Relaxed structures: amorphous SiO2/HfO2 with an oxide layer of 50% Al and 50% Th

Each slab has the added oxide between SiO2 below and HfO2 above. Learned potentials melted, quenched and relaxed it. DFT then relaxed only its middle, for up to 12 steps.

A slab (Al4Hf24O110Si24Th4), relaxed in r2SCAN:
166
Lattice="10.5 0 0 0 10.5 0 0 0 29" pbc="T T F"
O 1.223 1.496 5.335
O 0.797 4.043 5.328
O 8.543 4.627 5.304
O 10.306 6.548 5.326
O 3.434 2.932 5.62
O 5.775 4.204 5.565
O 0.224 9.252 5.664
Si 10.056 5 5.808
Si 1.808 2.898 5.944
Si 1.114 0.074 6.117
Si 7.151 4.893 6.128
O 6.842 6.506 6.16
O 2.092 7.518 6.156
Si 0.482 7.724 6.208
O 2.669 10.062 6.17
Si 4.738 3.371 6.522
O 4.549 8.046 6.466
Si 3.081 8.616 6.804
Si 5.918 7.465 7.097
O 5.706 2.26 7.293
O 10.038 4.964 7.44
O 0.391 0.531 7.485
O 1.788 3.089 7.582
O 7.397 4.171 7.575
O 6.677 8.809 7.579
O 8.363 1.619 7.67
O 4.088 4.281 7.719
O 0.072 7.45 7.784
Si 7.131 2.637 8.059
Si 9.507 0.617 8.292
O 1.87 5.605 8.444
O 5.611 6.534 8.39
O 2.691 8.867 8.369
O 8.942 9.605 8.397
Si 2.647 4.184 8.454
Si 0.286 5.98 8.464
Si 7.537 9.067 8.925
O 7.016 2.707 9.663
O 9.716 1.22 9.793
O 7.545 7.677 9.754
O 3.195 3.854 9.947
O 10.177 5.776 9.938
Si 6.221 6.724 9.883
Si 2.776 9.262 9.92
O 6.82 10.153 9.889
O 4.19 10.027 9.957
O 1.619 10.347 10.358
O 6.702 5.425 10.69
O 5.002 7.404 10.702
Si 5.494 10.331 10.814
O 2.64 8.081 11.015
O 9.216 3.515 11.129
O 5.401 1.402 11.192
Si 9.47 1.91 11.219
Si 6.675 2.356 11.185
Si 10.233 4.77 11.226
O 1.104 3.922 11.255
Si 2.665 4.246 11.416
O 2.738 5.839 11.816
Si 1.167 0.044 11.905
O 7.979 1.509 11.869
Si 3.984 7.005 11.932
O 0.244 1.41 12.13
O 5.499 9.626 12.247
O 6.257 3.473 12.255
Si 6.387 5.11 12.274
O 10.204 5.682 12.522
O 0.294 9.334 12.468
O 3.303 3.356 12.574
O 5.038 5.895 12.674
O 2.533 0.2 12.846
Th 1.004 7.345 13.062
O 7.593 5.369 13.248
O 3.598 7.982 13.245
Al 4.064 9.698 13.242
O 9.038 7.658 14.102
Th 2.655 2.257 14.301
O 4.598 0.303 14.491
Th 7.281 1.117 14.637
Al 8.08 6.173 14.652
O 8.649 2.722 14.783
O 1.668 6.683 15.018
O 1.085 3.657 15.124
Si 8.688 8.841 15.13
O 7.1 9.291 15.227
O 9.3 10.376 15.154
O 6.719 6.755 15.551
O 3.765 3.669 15.871
O 9.079 5.398 15.939
O 2.687 0.915 16.138
O 5.748 1.886 16.058
Hf 9.928 3.412 16.096
Al 4.466 0.583 16.251
O 9.419 8.337 16.52
Th 2.485 5.516 16.582
Hf 6.18 7.984 16.922
O 0.149 1.678 17.004
O 4.83 9.661 17.172
O 8.111 1.451 17.262
O 4.386 6.992 17.263
Hf 9.448 10.398 17.384
Hf 4.967 3.228 17.485
O 0.305 4.76 17.603
Hf 9.613 6.581 17.641
O 7.572 9.424 17.791
O 1.056 7.182 17.853
Hf 1.915 1.22 18.017
O 4.156 1.48 18.049
O 7.554 6.737 18.119
O 0.78 9.964 18.17
O 4.035 4.741 18.254
O 6.821 3.674 18.487
O 1.916 3.005 18.774
Hf 7.805 1.911 19.168
Al 7.432 5.268 19.158
Hf 4.441 10.033 19.154
Hf 4.196 6.6 19.261
O 9.556 8.118 19.264
O 5.715 8.343 19.314
O 3.125 8.403 19.291
O 9.464 2.909 19.414
Hf 1.124 8.383 19.387
Hf 0.52 4.084 19.514
O 8.963 0.209 19.594
O 9.23 5.497 19.617
Hf 7.71 8.869 19.642
O 2.588 0.335 19.77
O 6.171 0.494 19.792
O 2.28 5.831 19.834
O 5.939 5.75 19.894
O 0.68 1.977 21.417
O 4.187 1.974 21.412
O 7.692 1.974 21.412
O 0.69 7.229 21.425
O 4.196 7.228 21.417
O 7.691 7.227 21.421
O 0.688 4.703 21.615
O 4.191 4.7 21.602
O 7.69 4.699 21.611
O 0.686 9.949 21.617
O 4.187 9.948 21.611
O 7.69 9.946 21.613
Hf 2.437 0.566 21.9
Hf 5.939 0.562 21.894
Hf 9.437 0.566 21.901
Hf 2.441 5.819 21.901
Hf 5.941 5.817 21.899
Hf 9.438 5.819 21.907
Hf 0.687 3.23 23.001
Hf 4.189 3.231 22.993
Hf 7.687 3.226 22.998
Hf 0.688 8.482 23.011
Hf 4.189 8.479 23.004
Hf 7.688 8.479 23.007
O 2.436 1.938 23.368
O 5.939 1.934 23.363
O 9.434 1.935 23.374
O 2.442 4.379 23.423
O 5.936 4.376 23.424
O 9.436 4.378 23.431
O 2.447 7.187 23.376
O 5.94 7.184 23.377
O 9.438 7.186 23.383
O 2.438 9.63 23.431
O 5.938 9.628 23.427
O 9.436 9.63 23.435

A slab (Al4Hf24O110Si24Th4), relaxed in r2SCAN:
166
Lattice="10.5 0 0 0 10.5 0 0 0 29" pbc="T T F"
O 4.267 8.167 5.136
O 5.078 5.465 5.19
O 4.216 2.88 5.265
O 3.462 0.288 5.379
O 9.48 2.924 5.577
O 6.843 3.628 5.629
O 1.594 2.156 5.659
Si 5.203 6.975 5.816
O 1.657 8.867 5.776
Si 3.172 1.799 5.936
Si 5.261 3.991 5.89
O 6.788 7.422 5.918
Si 3.259 9.254 5.887
O 10.28 0.239 6.012
O 8.656 5.58 6.099
O 9.494 8.159 6.148
Si 0.085 1.847 6.208
Si 8.335 3.964 6.204
Si 0.212 9.227 6.499
Si 8.275 7.118 6.58
O 4.516 6.729 7.255
O 3.427 1.845 7.547
O 4.916 3.97 7.502
O 3.715 9.208 7.457
O 0.013 2.103 7.809
O 8.313 3.641 7.784
O 0.502 9.185 8.117
O 8.092 7.309 8.2
Si 3.869 7.798 8.255
Si 4.4 2.756 8.475
Si 9.313 2.744 8.678
O 2.362 7.375 8.683
O 5.733 1.923 8.87
Si 1.044 8.108 9.198
O 10.424 6.953 9.394
O 8.293 1.724 9.451
Si 8.862 7.323 9.614
O 4.648 7.851 9.674
O 3.55 3.157 9.797
O 10.046 3.653 9.835
Si 6.867 2.31 9.965
O 7.037 3.914 10.216
O 8.838 8.825 10.164
O 1.463 8.875 10.544
O 2.458 0.823 10.58
O 8.149 6.283 10.626
Si 2.845 2.329 11.023
O 5.53 5.784 11.114
Si 7.084 5.215 11.165
Si 4.675 7.206 11.152
O 10.323 0.262 11.258
O 6.326 1.734 11.343
Si 0.128 3.851 11.345
Si 1.406 10.296 11.325
O 1.472 2.956 11.538
Si 9.109 9.678 11.522
O 0.74 5.365 11.575
O 3.287 6.547 11.794
O 7.691 10.168 12.002
O 5.423 8.159 12.165
O 3.95 2.461 12.257
O 9.504 3.469 12.446
Si 1.884 5.997 12.539
O 9.719 8.669 12.632
Si 5.393 1.721 12.652
O 7.217 4.923 12.756
O 1.935 10.105 12.801
Al 6.348 9.475 12.858
O 5.213 0.26 13.199
O 1.275 7.263 13.305
O 2.476 4.858 13.542
Th 4.808 4.912 13.542
O 6.073 2.787 13.685
Si 10.444 7.973 13.864
Hf 8.22 3.313 14.007
O 6.998 9.005 14.411
Al 1.91 10.259 14.493
O 9.435 6.965 14.579
O 8.327 1.285 14.726
O 1.208 1.342 14.87
O 5.26 6.637 14.864
O 0.437 9.163 14.976
Al 9.998 1.458 15.297
O 9.89 3.22 15.277
O 4.108 3.808 15.369
O 7.131 4.415 15.413
O 3.215 9.56 15.367
Th 7.515 7.044 15.65
O 2.533 6.698 15.684
Th 1.835 3.547 15.874
Hf 4.096 7.973 15.968
Hf 7.013 10.274 16.059
O 5.831 1.333 16.21
Hf 5.727 3.239 16.376
O 8.574 8.957 16.513
Al 10.23 9.367 16.65
O 0.155 5.423 16.714
O 5.916 8.647 16.696
O 10.037 0.641 16.897
O 2.672 2.036 17.3
Hf 1.666 6.564 17.401
O 2.507 4.694 17.745
O 0.641 8.386 17.797
O 8.165 6.549 17.856
O 3.574 7.445 17.902
O 5.41 3.914 18.128
O 7.471 0.524 18.152
O 8.074 3.523 18.185
Hf 9.58 5.058 18.371
Hf 9.145 1.841 18.453
Si 2.926 1.229 18.69
O 0.2 3.292 18.66
O 4.337 0.42 18.783
O 1.59 0.286 18.963
O 0.689 5.894 19.311
Hf 6.122 0.344 19.648
Hf 1.971 4.137 19.597
Hf 6.641 3.987 19.673
Hf 4.392 7.277 19.69
Hf 7.581 7.335 19.658
O 5.997 8.643 19.707
O 5.966 5.979 19.756
O 2.917 2.332 19.937
Th 0.899 9.053 20.015
O 8.956 8.773 20.144
O 5.979 2.194 20.152
O 8.469 5.442 20.165
O 3.301 5.573 20.223
O 8.811 1.794 20.269
O 3.134 8.777 20.259
O 1.964 0.254 21.832
O 7.214 0.251 21.833
O 1.964 3.752 21.834
O 7.211 3.753 21.834
O 7.214 7.249 21.832
O 1.964 7.253 21.832
O 4.492 0.254 22.034
O 9.744 0.25 22.032
O 9.742 3.748 22.034
O 4.492 3.756 22.033
O 4.493 7.254 22.031
O 9.742 7.251 22.03
Hf 3.381 2.004 22.317
Hf 8.631 1.999 22.318
Hf 3.38 5.505 22.318
Hf 8.631 5.5 22.317
Hf 3.381 9.002 22.317
Hf 8.632 9.002 22.317
Hf 0.72 0.249 23.42
Hf 5.967 0.252 23.42
Hf 0.717 3.748 23.42
Hf 5.966 3.753 23.421
Hf 0.717 7.249 23.419
Hf 5.969 7.252 23.419
O 2.015 2.001 23.79
O 4.821 2.005 23.846
O 7.262 2.001 23.789
O 10.074 1.998 23.845
O 2.015 5.503 23.791
O 4.824 5.506 23.844
O 7.266 5.504 23.792
O 10.075 5.5 23.842
O 2.015 9.001 23.79
O 4.823 9.002 23.844
O 7.264 9.004 23.789
O 10.074 8.999 23.844

A slab (Al4Hf24O110Si24Th4), relaxed in r2SCAN:
166
Lattice="10.5 0 0 0 10.5 0 0 0 29" pbc="T T F"
O 6.141 0.869 5.298
O 4.824 8.987 5.418
O 6.362 3.542 5.524
O 5.346 5.989 5.476
O 8.602 1.873 5.584
O 3.577 0.885 5.918
Si 7.016 2.098 5.924
Si 4.957 0.007 6.026
O 10.083 3.88 6.047
O 0.947 1.643 6.058
O 9.335 6.486 6.109
Si 5.143 7.518 6.086
O 1.465 5.712 6.152
Si 9.977 2.309 6.393
Si 5.979 4.816 6.454
Si 10.425 5.354 6.604
O 6.708 7.78 6.566
Si 2.174 0.802 6.738
O 1.809 9.721 6.71
O 3.753 7.246 6.949
Si 7.979 6.825 6.984
O 7.331 5.355 7.173
Si 2.366 6.455 7.303
O 6.782 2.084 7.537
O 5.356 10.391 7.623
O 5.014 4.557 7.734
O 1.222 7.476 7.848
O 9.706 1.882 7.94
Si 1.21 9.049 8.058
O 10.347 5.186 8.219
O 2.41 1.189 8.335
O 8.545 7.534 8.304
O 10.334 9.829 8.333
Si 6.513 0.741 8.394
O 2.702 5.34 8.43
O 7.905 10.429 8.413
Si 9.359 0.531 8.774
Si 4.13 4.897 9.051
O 2.161 9.299 9.294
Si 2.579 0.283 9.741
O 4.826 6.19 9.739
Si 10.315 5.398 9.83
O 6.229 1.203 9.909
Si 8.333 7.47 9.884
O 9.483 0.994 10.292
O 3.825 3.873 10.293
O 8.882 6.008 10.322
O 6.811 7.659 10.291
O 0.927 6.378 10.507
O 10.407 3.952 10.556
O 9.144 8.653 10.615
O 3.825 10.343 10.681
O 1.537 0.942 10.801
Si 5.591 6.871 10.992
Si 0.085 0.841 11.445
Si 6.694 1.224 11.461
O 4.826 8.077 11.75
Si 3.285 4.306 11.815
O 2.245 8.375 11.75
O 7.331 2.74 11.854
O 3.088 5.911 11.887
Si 1.726 6.846 11.867
Si 3.644 9.193 11.885
O 7.659 10.485 11.865
O 6.206 5.716 11.972
Si 0.251 3.655 12.11
Si 8.792 9.327 12.061
O 1.841 3.723 12.209
O 5.449 1.217 12.42
O 10.21 10.104 12.405
O 10.368 2.088 12.458
Al 6.087 4.048 12.561
O 4.392 3.794 12.871
O 9.616 4.265 13.107
O 8.435 8.223 13.134
O 0.864 6.63 13.207
O 3.688 9.937 13.307
Al 8.376 2.96 13.391
Al 5.103 0.293 13.813
O 7.133 4.104 13.956
Th 8.156 6.217 14.084
O 8.5 1.649 14.497
O 6.251 9.633 14.487
O 1.797 2.711 14.747
O 0.845 9.306 15.037
Th 0.545 0.95 15.216
O 5.377 1.457 15.157
O 3.437 7.696 15.219
O 6.345 6.607 15.334
Th 1.265 7.296 15.421
Hf 7.307 0.511 15.74
O 9.523 6.101 15.699
Hf 5.252 8.153 15.743
Th 3.656 2.808 15.816
O 2.464 0.858 16.435
O 9.114 10.398 16.357
O 6.198 9.69 16.951
O 4.41 4.421 17.299
O 0.354 1.885 17.597
O 7.632 4.391 17.564
O 0.528 4.561 17.585
O 0.336 7.306 17.581
O 4.775 7.333 17.567
O 7.413 1.434 17.72
Hf 9.413 5.659 17.832
O 7.612 6.965 17.787
O 4.2 1.899 17.893
Hf 5.98 5.586 17.916
Hf 9.541 0.497 18.241
Al 2.358 0.589 18.213
Hf 5.539 0.415 18.425
O 3.685 9.909 18.542
O 0.928 10.023 18.508
Hf 0.669 3.317 19.146
Hf 7.619 3.088 19.242
Hf 4.199 8.133 19.331
Hf 0.496 8.211 19.304
O 9.1 9.366 19.275
Hf 4.047 3.303 19.369
O 9.319 4.233 19.445
Hf 7.562 8.109 19.382
O 2.401 4.292 19.49
O 5.892 4.26 19.471
O 2.308 1.712 19.644
O 5.965 9.379 19.622
O 2.351 7.417 19.711
O 9.23 1.722 19.788
O 5.834 6.817 19.793
O 9.38 6.887 19.757
O 5.917 1.749 19.867
O 7.601 2.88 21.45
O 0.598 8.13 21.448
O 4.093 8.132 21.448
O 7.6 8.13 21.445
O 0.599 2.881 21.453
O 4.093 2.883 21.451
O 0.602 0.354 21.642
O 4.101 0.357 21.642
O 7.602 0.355 21.643
O 0.603 5.602 21.644
O 4.1 5.606 21.643
O 7.603 5.604 21.637
Hf 2.35 1.475 21.935
Hf 5.852 1.472 21.934
Hf 9.353 1.472 21.935
Hf 2.351 6.723 21.934
Hf 5.853 6.722 21.929
Hf 9.353 6.721 21.93
Hf 0.602 4.137 23.037
Hf 4.101 4.14 23.034
Hf 7.603 4.138 23.03
Hf 0.601 9.385 23.032
Hf 4.1 9.389 23.032
Hf 7.602 9.385 23.031
O 2.35 2.847 23.407
O 5.85 2.848 23.402
O 9.352 2.845 23.405
O 2.349 8.097 23.403
O 5.851 8.096 23.397
O 9.35 8.094 23.4
O 2.352 0.038 23.462
O 5.851 0.036 23.46
O 9.352 0.035 23.462
O 2.353 5.289 23.464
O 5.854 5.288 23.457
O 9.35 5.287 23.459

A slab (Al4Hf24O110Si24Th4), relaxed in r2SCAN:
166
Lattice="10.5 0 0 0 10.5 0 0 0 29" pbc="T T F"
O 1.266 4.502 5.188
O 0.423 7.21 5.296
O 9.204 5.132 5.365
O 2.024 1.841 5.513
O 6.231 4.824 5.553
O 7.524 7.031 5.621
O 1.295 9.807 5.581
O 9.134 9.117 5.736
O 6.347 9.361 5.703
Si 0.225 5.643 5.752
O 3.734 3.728 5.897
Si 2.143 3.384 6.017
Si 7.704 5.474 5.959
Si 0.193 8.676 6.021
O 3.873 10.435 6.105
Si 2.305 0.413 6.247
Si 7.675 8.526 6.183
Si 4.957 4.532 6.581
Si 5.14 9.681 6.778
O 4.251 5.845 7.22
O 0.579 5.734 7.346
O 7.866 5.01 7.508
O 4.654 8.32 7.517
O 1.551 3.405 7.559
O 0.396 8.59 7.613
O 2.048 0.667 7.83
O 5.615 3.677 7.798
O 7.579 8.41 7.808
O 5.914 10.472 7.98
O 7.849 2.363 8.247
Si 7.139 3.821 8.327
Si 4.088 7.032 8.307
Si 1.022 4.642 8.471
O 2.556 7.418 8.657
Si 7.001 9.549 8.803
Si 1.189 8.236 8.961
O 8.226 0.006 9.215
O 10.199 4.718 9.442
Si 2.084 0.56 9.464
Si 7.803 1.511 9.637
O 4.88 6.659 9.63
O 2.167 4.752 9.662
O 0.146 7.399 9.844
O 1.759 9.499 9.789
O 7.16 4.196 9.88
O 3.525 1.117 9.995
O 6.346 8.951 10.143
O 0.864 1.308 10.239
O 6.268 1.512 10.174
Si 10.12 6.012 10.45
O 8.891 1.966 10.732
O 8.609 6.188 10.92
Si 4.846 1.354 10.954
Si 7.485 5.031 11.2
Si 4.813 6.552 11.239
Si 2.132 4.973 11.292
Si 10.169 1.168 11.363
O 6.135 5.755 11.639
O 3.413 5.861 11.636
O 0.71 5.733 11.663
Si 5.899 9.183 11.695
O 4.983 0.008 11.857
O 9.719 10.245 11.93
O 4.728 2.599 11.961
O 4.86 7.963 12.027
O 2.197 3.699 12.293
O 8.034 4.162 12.425
O 0.155 2.024 12.657
O 7.132 9.195 12.686
Al 8.779 9.414 13.146
Si 1.279 2.879 13.391
O 1.908 9.695 13.417
O 9.629 7.883 13.507
Hf 1.096 7.967 13.765
O 5.205 5.333 13.948
Th 4.678 3.283 14.056
O 2.399 2.019 14.222
O 2.273 6.42 14.189
O 0.502 3.904 14.374
Th 8.558 4.794 14.465
Hf 2.831 0.042 14.927
O 8.788 9.914 14.858
O 6.829 3.43 15.058
O 4.715 0.876 15.162
O 7.497 6.781 15.221
O 10.165 6.077 15.404
O 3.455 8.614 15.458
Th 5.026 6.722 15.554
Hf 1.522 5.347 15.673
O 0.678 8.393 15.662
O 3.534 4.506 15.888
Hf 9.116 7.803 15.897
Al 8.567 0.235 16.376
O 7.047 1.145 16.521
Si 5.437 0.861 16.634
Al 2.162 8.475 16.714
O 1.932 10.406 16.691
O 8.95 3.97 16.793
O 1.341 3.779 16.966
Hf 6.927 3.298 17.121
O 4.993 2.363 17.229
O 1.969 6.667 17.237
O 9.605 1.345 17.287
Al 10.379 2.925 17.321
O 8.589 9.244 17.284
O 6.023 5.014 17.365
O 5.176 10.109 17.529
O 4.979 7.357 17.61
Hf 3.272 3.501 17.769
O 9.021 6.686 17.752
O 2.866 8.783 18.326
O 2.371 1.938 18.446
Hf 1.935 0.088 18.903
O 7.661 3.097 18.941
Hf 9.083 4.975 18.932
O 10.212 3.261 19.025
O 3.787 4.832 19.097
Hf 5.499 6.083 19.082
O 0.565 8.536 19.08
Hf 4.81 9.016 19.199
Hf 1.895 7.085 19.299
O 6.537 7.977 19.421
Th 8.735 8.408 19.374
Hf 8.976 1.639 19.508
O 7.64 0.203 19.753
O 0.148 0.516 19.829
O 7.405 5.623 19.817
O 0.225 5.877 19.777
O 3.716 0.1 19.877
O 3.872 7.24 19.951
O 2.013 4.166 21.467
O 5.517 4.157 21.47
O 9.013 4.161 21.467
O 2.008 9.412 21.466
O 5.515 9.408 21.472
O 9.005 9.411 21.47
O 2.014 1.436 21.668
O 5.514 1.433 21.675
O 9.012 1.436 21.671
O 2.012 6.688 21.652
O 5.511 6.682 21.66
O 9.009 6.686 21.657
Hf 0.26 5.571 21.945
Hf 0.261 0.322 21.956
Hf 3.762 0.322 21.962
Hf 7.263 0.319 21.963
Hf 3.759 5.569 21.95
Hf 7.261 5.567 21.95
Hf 2.01 8.152 23.046
Hf 9.01 8.15 23.049
Hf 2.014 2.908 23.053
Hf 5.515 2.904 23.057
Hf 9.015 2.907 23.055
Hf 5.512 8.149 23.05
O 0.263 4.197 23.418
O 3.761 4.195 23.422
O 7.266 4.194 23.425
O 0.257 9.441 23.421
O 3.756 9.44 23.424
O 7.259 9.438 23.43
O 0.265 1.756 23.484
O 3.763 1.756 23.489
O 7.265 1.754 23.491
O 0.262 7 23.472
O 3.758 7 23.476
O 7.26 6.998 23.477

A slab (Al4Hf24O110Si24Th4), relaxed in r2SCAN:
166
Lattice="10.5 0 0 0 10.5 0 0 0 29" pbc="T T F"
O 4.432 2.27 5.134
O 1.666 3.479 5.251
O 6.175 0.134 5.419
O 9.395 3.806 5.478
O 7.003 2.709 5.552
O 8.606 9.774 5.803
Si 5.783 1.675 5.861
Si 3.135 2.977 5.867
O 7.207 5.324 6.094
O 6.801 7.912 6.076
O 0.163 8.031 6.126
Si 0.353 3.848 6.202
Si 7.929 3.869 6.205
Si 7.053 9.508 6.246
O 0.58 0.2 6.36
O 3.737 4.37 6.432
Si 10.016 9.482 6.543
O 2.503 6.864 6.579
O 0.433 5.36 6.819
O 2.725 1.775 6.873
Si 6.63 6.561 6.981
Si 0.928 6.899 7.032
Si 3.577 5.791 7.178
O 0.365 2.667 7.349
O 5.041 6.431 7.27
Si 1.262 1.297 7.362
O 5.627 1.62 7.496
O 8.175 3.65 7.791
O 6.676 9.743 7.819
O 9.646 9.429 8.111
O 7.392 6.573 8.426
Si 6.426 0.661 8.553
O 2.892 5.455 8.609
O 0.65 7.372 8.587
O 1.536 0.612 8.791
O 7.923 1.244 8.816
Si 8.19 2.807 9.142
Si 10.201 8.485 9.305
O 5.453 0.59 9.829
O 9.672 2.981 9.788
Si 7.938 6.6 9.957
Si 2.437 4.934 10.057
O 0.84 5.19 10.094
O 8.905 7.924 10.109
O 7.105 3.413 10.171
Si 1.749 10.437 10.226
O 2.543 3.311 10.266
O 8.895 5.382 10.439
O 0.57 9.321 10.395
O 3.221 9.784 10.359
Si 10.094 4.318 10.574
O 6.664 6.642 10.936
Si 4.676 10.241 10.973
O 5.693 9.006 11.228
O 1.507 1.088 11.331
O 3.119 5.639 11.334
Si 1.939 2.61 11.609
O 7.507 1.4 11.68
Si 7.137 2.961 11.758
O 0.417 3.45 11.883
Si 6.047 7.65 12.053
O 4.334 0.516 12.336
O 5.782 3.46 12.402
O 8.513 3.601 12.49
O 4.688 7.127 12.718
Th 8.339 10.202 12.759
O 2.805 2.833 12.883
Si 3.449 6.114 12.86
O 7.212 7.981 13.104
Si 9.857 3.002 13.217
O 9.886 1.42 13.467
Al 4.427 3.248 13.459
O 2.151 6.714 13.618
O 9.905 8.206 13.609
O 6.434 0.015 13.707
Si 4.923 0.462 13.911
O 3.918 4.925 13.892
O 10.468 3.882 14.395
Al 0.822 7.619 14.415
O 4.854 1.955 14.531
O 4.113 9.946 14.832
O 8.571 5.804 14.935
Hf 8.275 7.683 14.888
O 8.519 10.078 14.932
O 1.527 9.071 15.142
O 7.679 3.38 15.844
O 0.595 6.425 15.801
Th 10.332 0.035 15.938
Th 2.522 5.272 15.913
Al 3.131 9.014 15.857
Hf 9.35 4.365 16.023
O 3.561 7.338 16.264
O 6.843 7.677 16.251
O 9.607 8.326 16.405
O 10.032 2.167 16.529
O 3.37 3.353 16.476
Th 7.176 1.811 17.199
O 0.747 4.259 17.509
O 2.857 9.441 17.575
O 8.726 0.196 17.695
O 5.117 0.697 17.725
O 8.815 5.72 17.723
Hf 10.368 7.208 17.826
Hf 3.67 2.157 17.983
O 5.114 5.95 17.966
Hf 6.959 7.016 18.014
O 1.656 1.429 18.069
O 1.876 6.5 18.123
Al 0.175 2.588 18.174
Hf 3.678 7.55 18.383
O 8.675 3.012 18.493
O 5.634 3.092 18.457
O 5.632 8.383 18.699
O 0.358 8.962 18.749
O 8.476 8.021 18.933
O 3.262 3.657 19.286
Hf 1.85 10.217 19.357
Hf 8.951 4.649 19.539
Hf 5.101 4.686 19.487
Hf 1.672 4.892 19.463
Hf 8.944 9.903 19.463
Hf 5.16 10.145 19.479
O 0.231 3.479 19.797
O 7.036 5.58 19.836
O 7.052 0.405 19.863
O 3.57 0.951 19.902
O 10.442 6.093 19.884
O 3.401 8.887 19.889
O 0.012 0.657 19.986
O 3.526 6.078 20.001
O 1.768 4.834 21.607
O 5.267 4.836 21.605
O 8.777 4.835 21.606
O 1.769 10.084 21.605
O 5.271 10.088 21.605
O 8.777 10.084 21.606
O 1.769 2.112 21.802
O 5.265 2.115 21.799
O 8.766 2.112 21.803
O 1.765 7.362 21.805
O 5.265 7.364 21.802
O 8.762 7.361 21.804
Hf 0.017 0.999 22.089
Hf 3.516 1 22.089
Hf 7.015 1.002 22.09
Hf 0.014 6.249 22.092
Hf 3.514 6.251 22.091
Hf 7.013 6.251 22.092
Hf 1.768 3.585 23.191
Hf 5.266 3.586 23.189
Hf 8.769 3.586 23.19
Hf 1.766 8.836 23.191
Hf 5.266 8.837 23.19
Hf 8.766 8.835 23.191
O 0.018 2.439 23.613
O 3.518 2.44 23.615
O 7.014 2.441 23.615
O 0.018 4.88 23.566
O 3.516 4.882 23.564
O 7.017 4.88 23.561
O 0.013 7.689 23.616
O 3.517 7.691 23.616
O 7.012 7.689 23.618
O 0.018 10.129 23.564
O 3.516 10.131 23.562
O 7.018 10.131 23.56
